Relaxed point defects in SrIn2O4 (Pnma)

Each is one defect in a periodic cell, named by the atoms that it adds and removes. Nearby atoms may have rearranged, and its site needn't be the most stable one. Unless it was free, the lattice is the bulk crystal's, which may come from another functional.

V in place of one Sr atom (In24O48Sr11V, charge +2, atomic moments summing to 0.9 μB), loosely relaxed in r2SCAN:
84
Lattice="0 -9.8275 0 -9.8514 0 0 0 0 -11.5309" pbc="T T T"
O -8.627 -4.144 -11.303
O -8.549 -0.703 -11.199
O -8.549 -7.806 -11.013
O -5.924 -0.686 -10.702
O -6.039 -7.815 -10.632
O -5.705 -4.124 -10.645
In -0.804 -7.418 -10.277
In -0.742 -4.119 -10.285
In -0.811 -0.803 -10.268
V -7.378 -9.273 -10.238
In -4.243 -9.022 -10.203
In -4.187 -5.673 -10.199
In -4.232 -2.483 -10.236
O -2.934 -7.332 -9.667
Sr -7.456 -5.923 -9.719
Sr -7.451 -2.537 -9.748
O -2.839 -4.075 -9.594
O -2.933 -0.874 -9.637
O -0.183 -5.76 -9.026
O -0.129 -2.446 -9.029
O -0.509 -9.016 -8.941
O -7.616 -0.078 -8.613
O -5.183 -5.743 -8.308
O -5.219 -2.428 -8.318
O -4.889 -8.977 -8.171
O -7.809 -7.259 -7.551
O -7.832 -4.036 -7.646
Sr -2.495 -8.996 -7.465
Sr -2.536 -5.759 -7.493
Sr -2.529 -2.453 -7.528
In -9.153 -8.896 -7.181
In -5.72 -7.381 -6.996
In -9.177 -5.717 -7.003
In -5.735 -4.095 -6.989
In -9.272 -2.576 -7.008
In -5.573 -0.77 -7.029
O -0.653 -0.84 -6.677
O -0.804 -7.331 -6.606
O -0.854 -4.122 -6.604
O -3.743 -7.355 -5.957
O -3.758 -4.082 -6.012
O -3.648 -0.843 -5.972
O -6.117 -9.06 -5.579
O -6.131 -2.386 -5.607
O -6.108 -5.712 -5.519
O -9.049 -9.01 -4.98
O -9.076 -5.707 -4.857
O -9.058 -2.474 -4.905
In -4.116 -9.008 -4.525
In -0.686 -7.37 -4.473
In -4.138 -5.738 -4.513
In -4.119 -2.467 -4.534
In -0.667 -0.811 -4.504
In -0.721 -4.109 -4.444
Sr -7.325 -7.379 -4.05
Sr -7.325 -4.086 -4.018
Sr -7.33 -0.813 -4.027
O -2.013 -9.018 -3.83
O -2.053 -5.742 -3.785
O -2.03 -2.455 -3.827
O -4.702 -0.83 -3.271
O -4.729 -7.392 -3.236
O -4.709 -4.095 -3.22
O -9.603 -7.362 -2.475
O -9.657 -4.074 -2.498
O -9.614 -0.846 -2.497
O -6.99 -9.047 -1.958
O -6.984 -5.786 -1.862
O -6.971 -2.477 -1.898
Sr -2.397 -0.837 -1.756
Sr -2.433 -7.402 -1.737
Sr -2.416 -4.112 -1.719
In -9.08 -9.023 -1.268
In -5.652 -7.451 -1.266
In -9.059 -5.691 -1.281
In -5.644 -4.131 -1.255
In -5.611 -0.832 -1.328
In -9.034 -2.475 -1.232
O -4.147 -9.043 -0.828
O -4.208 -5.827 -0.77
O -4.167 -2.448 -0.812
O -1.182 -9.039 -0.25
O -1.112 -5.795 -0.228
O -1.115 -2.445 -0.201

V in place of one Sr atom (In24O48Sr11V, charge +3), loosely relaxed in HSE06:
84
Lattice="0 -9.8275 0 -9.8514 0 0 0 0 -11.5309" pbc="T T T"
O -8.625 -4.139 -11.305
O -8.525 -0.685 -11.219
O -8.532 -7.936 -10.93
O -6.011 -0.657 -10.747
O -6.097 -7.901 -10.63
O -5.697 -4.117 -10.637
V -7.403 -9.279 -10.381
In -0.845 -7.414 -10.257
In -0.716 -4.115 -10.278
In -0.829 -0.804 -10.256
In -4.253 -9.023 -10.183
In -4.172 -5.647 -10.183
In -4.21 -2.509 -10.226
O -2.965 -7.332 -9.672
Sr -7.457 -5.954 -9.697
Sr -7.445 -2.542 -9.745
O -2.955 -0.875 -9.653
O -2.817 -4.077 -9.595
O -0.17 -5.77 -9.033
O -0.116 -2.433 -9.028
O -0.552 -9.012 -8.932
O -7.647 -9.727 -8.801
O -5.2 -5.756 -8.311
O -5.22 -2.419 -8.318
O -4.895 -9.004 -8.156
O -7.835 -4.034 -7.634
O -7.823 -7.261 -7.491
Sr -2.543 -5.754 -7.465
Sr -2.519 -2.456 -7.514
Sr -2.505 -8.991 -7.436
In -9.2 -8.857 -7.167
In -5.718 -7.394 -6.988
In -9.183 -5.71 -6.991
In -5.737 -4.098 -6.982
In -9.277 -2.587 -7
In -5.49 -0.795 -6.971
O -0.621 -0.833 -6.676
O -0.819 -7.317 -6.591
O -0.852 -4.121 -6.597
O -3.767 -4.078 -6.008
O -3.754 -7.357 -5.944
O -3.605 -0.848 -5.939
O -6.089 -9.073 -5.575
O -6.098 -2.395 -5.594
O -6.097 -5.711 -5.515
O -9.06 -8.995 -4.97
O -9.088 -5.702 -4.851
O -9.058 -2.473 -4.906
In -4.099 -8.998 -4.503
In -0.691 -7.36 -4.46
In -4.142 -5.738 -4.504
In -4.103 -2.482 -4.51
In -0.661 -0.808 -4.507
In -0.726 -4.104 -4.438
Sr -7.325 -7.373 -4.073
Sr -7.328 -0.812 -4.052
Sr -7.322 -4.079 -4.031
O -1.996 -9.013 -3.822
O -2.057 -5.736 -3.782
O -2.021 -2.453 -3.824
O -4.682 -0.829 -3.268
O -4.722 -7.391 -3.226
O -4.703 -4.103 -3.198
O -9.597 -7.341 -2.461
O -9.664 -4.059 -2.503
O -9.607 -0.855 -2.503
O -6.998 -9.046 -1.937
O -6.971 -2.478 -1.884
O -6.994 -5.794 -1.82
Sr -2.441 -7.398 -1.724
Sr -2.427 -4.109 -1.717
Sr -2.392 -0.836 -1.749
In -9.1 -9.023 -1.328
In -5.649 -7.458 -1.278
In -9.07 -5.653 -1.305
In -5.601 -0.838 -1.35
In -5.657 -4.136 -1.242
In -9.034 -2.48 -1.247
O -4.16 -9.043 -0.794
O -4.178 -2.44 -0.794
O -4.232 -5.845 -0.741
O -1.141 -9.033 -0.244
O -1.085 -5.81 -0.217
O -1.089 -2.432 -0.192

V in place of one Sr atom (In24O48Sr11V, charge +2, atomic moments summing to 0.9 μB), loosely relaxed in HSE06:
84
Lattice="0 -9.8275 0 -9.8514 0 0 0 0 -11.5309" pbc="T T T"
O -8.636 -4.141 -11.303
O -8.555 -0.703 -11.201
O -8.556 -7.831 -10.993
O -5.94 -0.684 -10.714
O -6.053 -7.838 -10.636
O -5.703 -4.119 -10.648
V -7.384 -9.283 -10.258
In -0.81 -7.421 -10.279
In -0.738 -4.117 -10.288
In -0.811 -0.804 -10.274
In -4.259 -9.022 -10.205
In -4.186 -5.662 -10.196
In -4.233 -2.485 -10.238
Sr -7.453 -2.53 -9.753
O -2.95 -7.331 -9.685
Sr -7.46 -5.953 -9.727
O -2.944 -0.872 -9.655
O -2.839 -4.074 -9.608
O -0.198 -5.76 -9.026
O -0.149 -2.448 -9.025
O -0.527 -9.015 -8.94
O -7.629 -0.043 -8.661
O -5.189 -5.744 -8.306
O -5.21 -2.428 -8.312
O -4.889 -8.984 -8.163
O -7.843 -4.032 -7.631
Sr -2.497 -8.996 -7.459
O -7.817 -7.258 -7.523
Sr -2.537 -5.758 -7.487
Sr -2.534 -2.454 -7.531
In -9.169 -8.886 -7.186
In -5.716 -7.383 -6.996
In -9.185 -5.72 -7.002
In -5.74 -4.093 -6.986
In -9.289 -2.589 -7.007
In -5.537 -0.776 -7.012
O -0.638 -0.843 -6.67
O -0.809 -7.33 -6.596
O -0.858 -4.126 -6.593
O -3.749 -7.354 -5.952
O -3.767 -4.078 -6.012
O -3.633 -0.843 -5.963
O -6.098 -9.062 -5.58
O -6.111 -2.389 -5.603
O -6.101 -5.711 -5.516
O -9.048 -9.005 -4.986
O -9.082 -5.708 -4.86
O -9.056 -2.475 -4.907
In -4.108 -9.002 -4.517
In -0.68 -7.37 -4.466
In -4.141 -5.739 -4.512
In -4.109 -2.471 -4.528
In -0.651 -0.809 -4.501
In -0.718 -4.108 -4.437
Sr -7.322 -7.378 -4.056
Sr -7.325 -4.083 -4.028
Sr -7.321 -0.81 -4.038
O -1.999 -9.016 -3.839
O -2.052 -5.74 -3.791
O -2.019 -2.454 -3.833
O -4.688 -0.831 -3.272
O -4.722 -7.389 -3.234
O -4.701 -4.098 -3.215
O -9.593 -7.359 -2.468
O -9.648 -4.068 -2.502
O -9.598 -0.84 -2.497
O -6.985 -9.047 -1.962
O -6.966 -2.48 -1.894
O -6.987 -5.785 -1.843
Sr -2.393 -0.835 -1.752
Sr -2.438 -7.401 -1.726
Sr -2.422 -4.111 -1.72
In -9.077 -9.019 -1.262
In -5.654 -7.457 -1.262
In -9.062 -5.679 -1.288
In -5.648 -4.133 -1.253
In -5.609 -0.831 -1.328
In -9.029 -2.471 -1.238
O -4.151 -9.043 -0.827
O -4.221 -5.831 -0.762
O -4.172 -2.446 -0.811
O -1.177 -9.04 -0.254
O -1.099 -5.798 -0.232
O -1.101 -2.445 -0.21

V in place of one Sr atom (In24O48Sr11V, charge +1, atomic moments summing to 1.8 μB), loosely relaxed in HSE06:
84
Lattice="0 -9.8275 0 -9.8514 0 0 0 0 -11.5309" pbc="T T T"
O -8.63 -4.095 -11.284
O -8.59 -7.574 -11.221
O -8.588 -0.613 -11.221
V -7.331 -9.009 -10.759
O -5.963 -7.605 -10.706
O -5.712 -4.095 -10.652
O -5.959 -0.589 -10.707
In -0.811 -7.396 -10.28
In -0.746 -4.094 -10.283
In -0.812 -0.795 -10.28
In -4.275 -9.009 -10.191
In -4.214 -5.686 -10.207
In -4.216 -2.501 -10.208
O -2.94 -7.342 -9.668
Sr -7.457 -5.809 -9.688
Sr -7.457 -2.38 -9.688
O -2.94 -0.848 -9.667
O -2.844 -4.094 -9.613
O -0.411 -9.009 -8.974
O -0.194 -5.753 -9.039
O -0.192 -2.435 -9.039
O -5.173 -5.747 -8.303
O -5.173 -2.443 -8.303
O -4.988 -9.008 -8.189
O -7.816 -4.094 -7.667
O -7.811 -7.331 -7.581
O -7.811 -0.86 -7.579
Sr -2.505 -9.008 -7.483
Sr -2.508 -5.74 -7.496
Sr -2.509 -2.45 -7.497
In -9.11 -9.009 -7.138
In -5.721 -7.391 -7
In -9.168 -5.728 -7.02
In -5.732 -4.094 -6.987
In -9.168 -2.461 -7.018
In -5.721 -0.799 -6.999
O -0.787 -7.355 -6.624
O -0.794 -4.095 -6.617
O -0.788 -0.835 -6.624
O -3.731 -7.353 -5.982
O -3.746 -4.095 -6.014
O -3.731 -0.836 -5.982
O -6.091 -9.008 -5.507
O -6.091 -5.725 -5.517
O -6.091 -2.465 -5.516
O -9.072 -9.008 -4.921
O -9.065 -5.72 -4.883
O -9.065 -2.469 -4.882
In -4.109 -9.008 -4.547
In -0.69 -7.37 -4.505
In -4.119 -5.725 -4.535
In -0.685 -4.094 -4.468
In -4.119 -2.464 -4.535
In -0.69 -0.819 -4.505
Sr -7.34 -7.368 -4.062
Sr -7.34 -0.821 -4.062
Sr -7.326 -4.094 -4.014
O -2.018 -9.008 -3.821
O -2.036 -5.727 -3.826
O -2.036 -2.462 -3.825
O -4.678 -7.373 -3.25
O -4.679 -0.816 -3.25
O -4.679 -4.094 -3.207
O -9.633 -7.322 -2.505
O -9.634 -4.097 -2.488
O -9.633 -0.87 -2.505
O -7.004 -9.009 -1.894
O -6.962 -5.747 -1.882
O -6.962 -2.444 -1.883
Sr -2.416 -7.368 -1.757
Sr -2.417 -0.822 -1.757
Sr -2.399 -4.095 -1.746
In -9.174 -9.009 -1.377
In -5.594 -7.378 -1.33
In -5.632 -4.095 -1.255
In -5.594 -0.812 -1.329
In -9.03 -5.71 -1.231
In -9.03 -2.483 -1.233
O -4.152 -9.008 -0.817
O -4.172 -5.772 -0.784
O -4.172 -2.419 -0.785
O -1.188 -9.01 -0.263
O -1.115 -5.766 -0.229
O -1.115 -2.426 -0.229

V in place of one Sr atom (In24O48Sr11V, atomic moments summing to 2.6 μB), loosely relaxed in HSE06:
84
Lattice="0 -9.8275 0 -9.8514 0 0 0 0 -11.5309" pbc="T T T"
O -8.66 -7.451 -11.262
O -8.645 -4.089 -11.273
O -8.603 -0.693 -11.26
O -5.892 -7.553 -10.705
O -5.725 -4.104 -10.658
O -5.828 -0.726 -10.688
V -7.339 -9.012 -10.616
In -0.802 -7.386 -10.295
In -0.771 -4.09 -10.29
In -0.799 -0.794 -10.294
In -4.283 -9.023 -10.202
In -4.244 -5.714 -10.224
In -4.251 -2.469 -10.227
O -2.932 -7.349 -9.664
Sr -7.476 -5.821 -9.704
Sr -7.459 -2.371 -9.699
O -2.919 -0.846 -9.655
O -2.876 -4.09 -9.622
O -0.373 -9.006 -8.984
O -0.226 -5.74 -9.023
O -0.215 -2.439 -9.031
O -5.173 -5.747 -8.293
O -5.166 -2.454 -8.28
O -4.994 -9.011 -8.185
O -7.824 -4.093 -7.656
O -7.815 -7.321 -7.558
O -7.813 -0.864 -7.564
Sr -2.499 -9.007 -7.501
Sr -2.517 -5.739 -7.518
Sr -2.519 -2.446 -7.516
In -9.104 -9.006 -7.139
In -5.72 -7.391 -7
In -9.179 -5.724 -7.021
In -5.737 -4.097 -6.984
In -9.177 -2.46 -7.022
In -5.72 -0.803 -6.999
O -0.795 -7.352 -6.618
O -0.803 -4.09 -6.605
O -0.794 -0.834 -6.617
O -3.73 -7.356 -5.987
O -3.743 -4.096 -6.016
O -3.73 -0.834 -5.984
O -6.093 -9.009 -5.508
O -6.092 -5.724 -5.515
O -6.093 -2.466 -5.511
O -9.068 -9.006 -4.931
O -9.066 -5.714 -4.884
O -9.064 -2.469 -4.883
In -4.115 -9.01 -4.544
In -0.688 -7.372 -4.497
In -4.118 -5.728 -4.539
In -0.682 -4.092 -4.453
In -4.12 -2.462 -4.535
In -0.683 -0.814 -4.495
Sr -7.339 -7.366 -4.057
Sr -7.335 -0.82 -4.051
Sr -7.324 -4.093 -4.004
O -2.025 -9.008 -3.833
O -2.036 -5.726 -3.83
O -2.035 -2.459 -3.828
O -4.679 -7.371 -3.255
O -4.678 -4.097 -3.222
O -4.681 -0.819 -3.248
O -9.631 -7.337 -2.513
O -9.624 -4.092 -2.478
O -9.623 -0.843 -2.505
O -6.977 -9.01 -1.96
O -6.962 -5.739 -1.904
O -6.959 -2.454 -1.903
Sr -2.408 -7.368 -1.752
Sr -2.408 -0.822 -1.754
Sr -2.399 -4.095 -1.737
In -9.116 -8.996 -1.318
In -5.606 -7.386 -1.323
In -5.627 -4.098 -1.261
In -5.601 -0.814 -1.307
In -9.039 -5.723 -1.211
In -9.029 -2.461 -1.215
O -4.139 -9.007 -0.837
O -4.167 -5.768 -0.807
O -4.15 -2.446 -0.818
O -1.187 -9.013 -0.265
O -1.156 -5.742 -0.234
O -1.136 -2.43 -0.232

Ti in place of one Sr atom (In24O48Sr11Ti, charge +2), loosely relaxed in r2SCAN:
84
Lattice="0 -9.8275 0 -9.8514 0 0 0 0 -11.5309" pbc="T T T"
O -8.635 -4.137 -11.305
O -8.541 -0.688 -11.154
O -8.552 -7.799 -10.986
O -5.945 -0.674 -10.679
O -6.023 -7.79 -10.613
O -5.709 -4.122 -10.649
In -0.799 -7.413 -10.266
In -0.752 -4.119 -10.285
In -0.821 -0.811 -10.258
Ti -7.375 -9.264 -10.191
In -4.217 -9.005 -10.197
In -4.189 -5.673 -10.197
In -4.232 -2.489 -10.23
O -2.919 -7.323 -9.661
Sr -7.454 -5.884 -9.727
Sr -7.456 -2.55 -9.725
O -2.841 -4.076 -9.596
O -2.937 -0.869 -9.64
O -0.182 -5.753 -9.028
O -0.144 -2.454 -9.028
O -0.476 -9.023 -8.946
O -7.588 -0.205 -8.463
O -5.179 -5.733 -8.308
O -5.203 -2.437 -8.317
O -4.887 -8.961 -8.185
O -7.802 -7.273 -7.61
O -7.835 -4.041 -7.644
Sr -2.487 -9.002 -7.456
Sr -2.53 -5.758 -7.489
Sr -2.546 -2.452 -7.517
In -9.123 -8.933 -7.174
In -5.646 -0.754 -7.069
In -5.718 -7.372 -7.001
In -9.172 -5.729 -7.009
In -5.733 -4.09 -6.985
In -9.275 -2.57 -7.01
O -0.67 -0.845 -6.668
O -0.788 -7.344 -6.613
O -0.852 -4.126 -6.606
O -3.739 -7.349 -5.957
O -3.759 -4.084 -6.004
O -3.688 -0.836 -5.987
O -6.125 -9.042 -5.578
O -6.144 -2.386 -5.609
O -6.115 -5.714 -5.52
O -9.044 -9.016 -4.969
O -9.073 -5.714 -4.861
O -9.06 -2.473 -4.902
In -4.123 -9.01 -4.541
In -0.682 -7.375 -4.481
In -4.14 -5.737 -4.511
In -0.724 -4.109 -4.454
In -4.131 -2.454 -4.545
In -0.666 -0.813 -4.5
Sr -7.322 -7.377 -4.042
Sr -7.332 -4.083 -4.023
Sr -7.326 -0.813 -4.029
O -2.014 -9.019 -3.834
O -2.051 -5.743 -3.784
O -2.037 -2.454 -3.828
O -4.705 -0.823 -3.266
O -4.728 -7.394 -3.231
O -4.717 -4.088 -3.221
O -9.603 -7.363 -2.473
O -9.656 -4.073 -2.505
O -9.61 -0.842 -2.485
O -6.991 -9.044 -1.936
O -6.986 -5.785 -1.853
O -6.975 -2.467 -1.881
Sr -2.399 -0.834 -1.761
Sr -2.43 -7.402 -1.742
Sr -2.422 -4.107 -1.725
In -9.076 -9.017 -1.261
In -5.649 -7.445 -1.258
In -9.063 -5.688 -1.283
In -5.645 -4.127 -1.257
In -5.609 -0.828 -1.323
In -9.039 -2.478 -1.231
O -4.149 -9.043 -0.81
O -4.203 -5.823 -0.771
O -4.172 -2.438 -0.806
O -1.172 -9.042 -0.245
O -1.113 -5.794 -0.231
O -1.118 -2.44 -0.205

Ti in place of one Sr atom (In24O48Sr11Ti), loosely relaxed in r2SCAN:
84
Lattice="0 -9.8275 0 -9.8514 0 0 0 0 -11.5309" pbc="T T T"
O -8.624 -4.135 -11.273
O -8.582 -0.706 -11.295
O -8.583 -7.696 -11.128
O -5.908 -0.698 -10.758
O -5.978 -7.717 -10.665
O -5.721 -4.138 -10.635
Ti -7.361 -9.189 -10.49
In -0.812 -7.417 -10.266
In -0.743 -4.104 -10.256
In -0.812 -0.816 -10.272
In -4.247 -9.032 -10.181
In -4.202 -5.703 -10.195
In -4.239 -2.502 -10.208
O -2.936 -7.348 -9.654
Sr -7.453 -5.893 -9.673
Sr -7.471 -2.461 -9.703
O -2.938 -0.879 -9.657
O -2.847 -4.101 -9.592
O -0.193 -5.769 -9.024
O -0.162 -2.431 -9.029
O -0.526 -9.024 -8.946
O -7.619 -9.631 -8.846
O -5.144 -5.776 -8.29
O -5.209 -2.458 -8.306
O -4.92 -9.032 -8.155
O -7.772 -4.152 -7.705
O -7.814 -7.259 -7.471
Sr -2.488 -5.736 -7.486
Sr -2.456 -2.446 -7.49
Sr -2.518 -9.01 -7.436
In -9.094 -8.999 -7.183
In -5.718 -7.412 -6.994
In -9.162 -5.678 -6.987
In -5.724 -4.119 -6.973
In -8.989 -2.33 -6.957
In -5.828 -0.817 -7.026
O -0.785 -7.336 -6.621
O -0.742 -4.042 -6.612
O -0.816 -0.808 -6.595
O -3.724 -7.357 -5.957
O -3.718 -4.114 -6.012
O -3.768 -0.862 -5.985
O -6.114 -9.022 -5.508
O -6.089 -5.737 -5.489
O -6.092 -2.523 -5.469
O -9.073 -9.005 -4.916
O -9.074 -5.717 -4.833
O -9.085 -2.482 -4.778
In -4.126 -9.034 -4.545
In -0.692 -7.377 -4.5
In -4.126 -5.747 -4.514
In -0.701 -4.089 -4.461
In -4.123 -2.486 -4.537
In -0.698 -0.817 -4.488
Sr -7.343 -7.381 -4.054
Sr -7.331 -4.115 -3.985
Sr -7.348 -0.835 -4.05
O -2.039 -9.011 -3.801
O -2.044 -5.741 -3.798
O -2.061 -2.472 -3.791
O -4.708 -7.403 -3.23
O -4.68 -4.126 -3.183
O -4.69 -0.838 -3.247
O -9.637 -7.342 -2.48
O -9.67 -4.112 -2.458
O -9.656 -0.862 -2.491
O -6.999 -9.044 -1.915
O -6.979 -5.788 -1.859
O -6.971 -2.49 -1.899
Sr -2.426 -7.398 -1.746
Sr -2.408 -4.123 -1.727
Sr -2.412 -0.847 -1.746
In -9.139 -9.021 -1.336
In -5.623 -7.439 -1.286
In -5.598 -0.85 -1.341
In -9.047 -5.721 -1.222
In -5.638 -4.136 -1.239
In -9.04 -2.486 -1.229
O -4.133 -9.039 -0.815
O -4.182 -5.822 -0.77
O -4.16 -2.468 -0.794
O -1.195 -9.036 -0.254
O -1.128 -5.791 -0.214
O -1.134 -2.455 -0.223

Ti in place of one Sr atom (In24O48Sr11Ti, charge +1, atomic moments summing to 0.9 μB), loosely relaxed in r2SCAN:
84
Lattice="0 -9.8275 0 -9.8514 0 0 0 0 -11.5309" pbc="T T T"
O -8.637 -4.098 -11.297
O -8.496 -7.628 -11.054
O -8.505 -0.603 -11.085
O -5.86 -7.531 -10.72
O -5.714 -4.097 -10.67
O -5.858 -0.669 -10.718
In -4.185 -9.01 -10.252
In -0.758 -7.401 -10.256
In -0.772 -4.097 -10.29
In -0.759 -0.793 -10.257
Ti -7.164 -9.013 -10.231
In -4.231 -5.712 -10.229
In -4.231 -2.477 -10.23
Sr -7.46 -5.764 -9.714
Sr -7.458 -2.436 -9.712
O -2.929 -7.363 -9.613
O -2.867 -4.096 -9.628
O -2.929 -0.826 -9.612
O -0.219 -5.735 -9.021
O -0.221 -2.458 -9.02
O -0.404 -9.011 -8.931
O -5.55 -9.007 -8.517
O -5.172 -5.74 -8.31
O -5.17 -2.451 -8.309
O -7.822 -4.094 -7.667
O -7.849 -0.876 -7.656
O -7.85 -7.307 -7.642
Sr -2.46 -9.008 -7.477
Sr -2.515 -5.737 -7.518
Sr -2.515 -2.452 -7.517
In -9.099 -9.006 -7.115
In -5.775 -7.384 -7.04
In -9.18 -5.721 -7.012
In -5.735 -4.095 -6.994
In -9.179 -2.462 -7.015
In -5.774 -0.803 -7.044
O -0.798 -7.353 -6.607
O -0.804 -4.094 -6.614
O -0.798 -0.833 -6.607
O -3.775 -7.387 -6.069
O -3.774 -0.799 -6.07
O -3.739 -4.095 -6.017
O -6.121 -9.009 -5.571
O -6.113 -5.727 -5.534
O -6.113 -2.458 -5.537
O -9.053 -9.006 -4.917
O -9.066 -5.721 -4.861
O -9.065 -2.463 -4.866
In -4.127 -9.008 -4.574
In -4.129 -5.734 -4.557
In -4.13 -2.454 -4.559
In -0.672 -7.375 -4.479
In -0.706 -4.091 -4.474
In -0.671 -0.809 -4.479
Sr -7.328 -7.373 -4.043
Sr -7.328 -4.09 -4.022
Sr -7.329 -0.814 -4.042
O -2.031 -9.007 -3.839
O -2.047 -5.741 -3.824
O -2.049 -2.445 -3.828
O -4.696 -7.373 -3.284
O -4.697 -0.815 -3.284
O -4.696 -4.094 -3.234
O -9.602 -7.367 -2.451
O -9.668 -4.085 -2.493
O -9.606 -0.82 -2.456
O -6.955 -9.008 -1.987
O -6.973 -5.742 -1.899
O -6.971 -2.449 -1.901
Sr -2.385 -7.38 -1.751
Sr -2.385 -0.811 -1.752
Sr -2.411 -4.094 -1.749
In -5.603 -7.387 -1.333
In -9.04 -5.699 -1.254
In -5.624 -4.096 -1.272
In -5.603 -0.804 -1.331
In -9.019 -9.01 -1.209
In -9.035 -2.474 -1.238
O -4.115 -9.01 -0.862
O -4.146 -5.773 -0.815
O -4.146 -2.419 -0.816
O -1.153 -9.009 -0.219
O -1.108 -5.781 -0.223
O -1.116 -2.414 -0.22

Ti in place of one Sr atom (In24O48Sr11Ti, charge +3, atomic moments summing to 0.9 μB), loosely relaxed in r2SCAN:
84
Lattice="0 -9.8275 0 -9.8514 0 0 0 0 -11.5309" pbc="T T T"
O -8.637 -4.146 -11.322
O -8.527 -0.705 -11.136
O -8.481 -7.868 -10.917
O -5.704 -4.126 -10.653
O -5.942 -0.699 -10.655
O -6.147 -7.843 -10.627
In -0.831 -7.389 -10.261
In -0.744 -4.114 -10.29
In -0.811 -0.821 -10.264
In -4.226 -9.016 -10.204
In -4.172 -5.646 -10.2
In -4.224 -2.483 -10.233
Ti -7.382 -9.384 -10.123
O -2.937 -7.33 -9.669
Sr -7.452 -5.874 -9.699
Sr -7.451 -2.588 -9.728
O -2.928 -0.845 -9.651
O -2.831 -4.069 -9.608
O -0.404 -9.005 -8.985
O -0.177 -5.756 -9.037
O -0.153 -2.457 -9.03
O -7.597 -0.288 -8.407
O -5.176 -5.734 -8.322
O -5.177 -2.44 -8.32
O -4.928 -8.953 -8.23
O -7.802 -7.278 -7.605
O -7.831 -4.046 -7.65
Sr -2.481 -8.996 -7.467
Sr -2.527 -5.745 -7.48
Sr -2.54 -2.452 -7.516
In -9.106 -8.932 -7.152
In -5.649 -0.766 -7.072
In -5.718 -7.363 -7
In -9.172 -5.73 -7.003
In -5.726 -4.084 -6.985
In -9.267 -2.562 -7.022
O -0.663 -0.827 -6.695
O -0.787 -7.349 -6.621
O -0.843 -4.121 -6.616
O -3.74 -7.353 -5.971
O -3.755 -4.08 -6.001
O -3.688 -0.824 -6.003
O -6.125 -9.043 -5.603
O -6.136 -2.387 -5.611
O -6.109 -5.71 -5.528
O -9.046 -9.013 -4.958
O -9.081 -5.715 -4.858
O -9.066 -2.459 -4.917
In -4.118 -9.01 -4.554
In -0.686 -7.373 -4.483
In -4.137 -5.733 -4.515
In -0.736 -4.102 -4.467
In -4.13 -2.451 -4.546
In -0.667 -0.809 -4.511
Sr -7.326 -7.373 -4.062
Sr -7.335 -4.074 -4.046
Sr -7.325 -0.812 -4.044
O -2.01 -9.016 -3.836
O -2.052 -5.744 -3.788
O -2.039 -2.442 -3.839
O -4.699 -0.814 -3.261
O -4.721 -7.398 -3.245
O -4.718 -4.089 -3.215
O -9.594 -7.365 -2.456
O -9.672 -4.057 -2.521
O -9.614 -0.845 -2.485
O -6.984 -9.048 -1.944
O -6.995 -5.792 -1.854
O -6.98 -2.467 -1.884
Sr -2.426 -7.394 -1.754
Sr -2.394 -0.827 -1.768
Sr -2.435 -4.102 -1.74
In -9.053 -9.033 -1.289
In -5.653 -7.442 -1.298
In -9.074 -5.661 -1.322
In -5.658 -4.128 -1.258
In -5.619 -0.839 -1.321
In -9.042 -2.479 -1.245
O -4.169 -9.027 -0.787
O -4.222 -5.848 -0.762
O -4.174 -2.427 -0.804
O -1.123 -9.014 -0.234
O -1.102 -5.806 -0.233
O -1.114 -2.432 -0.213

Ti in place of one Sr atom (In24O48Sr11Ti, charge +3, atomic moments summing to 0.9 μB), relaxed in HSE06:
84
Lattice="0 -9.8275 0 -9.8514 0 0 0 0 -11.5309" pbc="T T T"
O -8.645 -4.146 -11.321
O -8.53 -0.706 -11.123
O -8.408 -7.874 -10.94
O -6.25 -7.839 -10.677
O -5.698 -4.117 -10.662
O -5.938 -0.703 -10.661
In -0.871 -7.381 -10.253
In -0.74 -4.107 -10.295
In -0.81 -0.809 -10.258
In -4.226 -9.023 -10.198
In -4.175 -5.624 -10.195
In -4.219 -2.484 -10.233
Ti -7.374 -9.423 -10.129
O -2.97 -7.324 -9.681
Sr -7.464 -5.886 -9.674
Sr -7.45 -2.617 -9.721
O -2.927 -0.852 -9.662
O -2.827 -4.065 -9.62
O -0.442 -8.989 -8.982
O -0.189 -5.758 -9.041
O -0.161 -2.457 -9.03
O -7.608 -0.286 -8.42
O -5.195 -5.738 -8.324
O -5.178 -2.445 -8.316
O -4.942 -8.959 -8.235
O -7.813 -7.277 -7.562
O -7.841 -4.051 -7.633
Sr -2.491 -8.998 -7.46
Sr -2.539 -5.746 -7.464
Sr -2.545 -2.454 -7.509
In -9.135 -8.927 -7.166
In -5.625 -0.768 -7.065
In -5.716 -7.37 -7
In -9.189 -5.735 -6.998
In -5.726 -4.088 -6.982
In -9.284 -2.574 -7.02
O -0.66 -0.834 -6.678
O -0.799 -7.347 -6.611
O -0.85 -4.128 -6.604
O -3.75 -7.354 -5.97
O -3.762 -4.082 -5.997
O -3.685 -0.825 -5.999
O -6.102 -9.047 -5.599
O -6.117 -2.393 -5.609
O -6.098 -5.707 -5.525
O -9.049 -9.011 -4.97
O -9.085 -5.717 -4.861
O -9.061 -2.464 -4.92
In -4.11 -9.007 -4.547
In -0.68 -7.376 -4.478
In -4.139 -5.734 -4.511
In -0.729 -4.102 -4.461
In -4.122 -2.451 -4.541
In -0.655 -0.812 -4.508
Sr -7.325 -7.373 -4.085
Sr -7.331 -4.077 -4.051
Sr -7.313 -0.811 -4.06
O -1.999 -9.015 -3.837
O -2.048 -5.743 -3.792
O -2.03 -2.444 -3.839
O -4.677 -0.815 -3.263
O -4.711 -7.395 -3.246
O -4.701 -4.088 -3.212
O -9.579 -7.362 -2.46
O -9.668 -4.054 -2.522
O -9.598 -0.846 -2.485
O -6.975 -9.054 -1.964
O -6.992 -5.78 -1.854
O -6.973 -2.464 -1.87
Sr -2.384 -0.82 -1.763
Sr -2.426 -7.386 -1.748
Sr -2.438 -4.092 -1.744
In -9.037 -9.033 -1.301
In -5.658 -7.437 -1.312
In -9.073 -5.655 -1.332
In -5.657 -4.126 -1.263
In -5.607 -0.835 -1.333
In -9.038 -2.484 -1.248
O -4.184 -9.015 -0.771
O -4.234 -5.848 -0.753
O -4.173 -2.421 -0.801
O -1.083 -8.99 -0.234
O -1.092 -5.804 -0.232
O -1.099 -2.422 -0.214
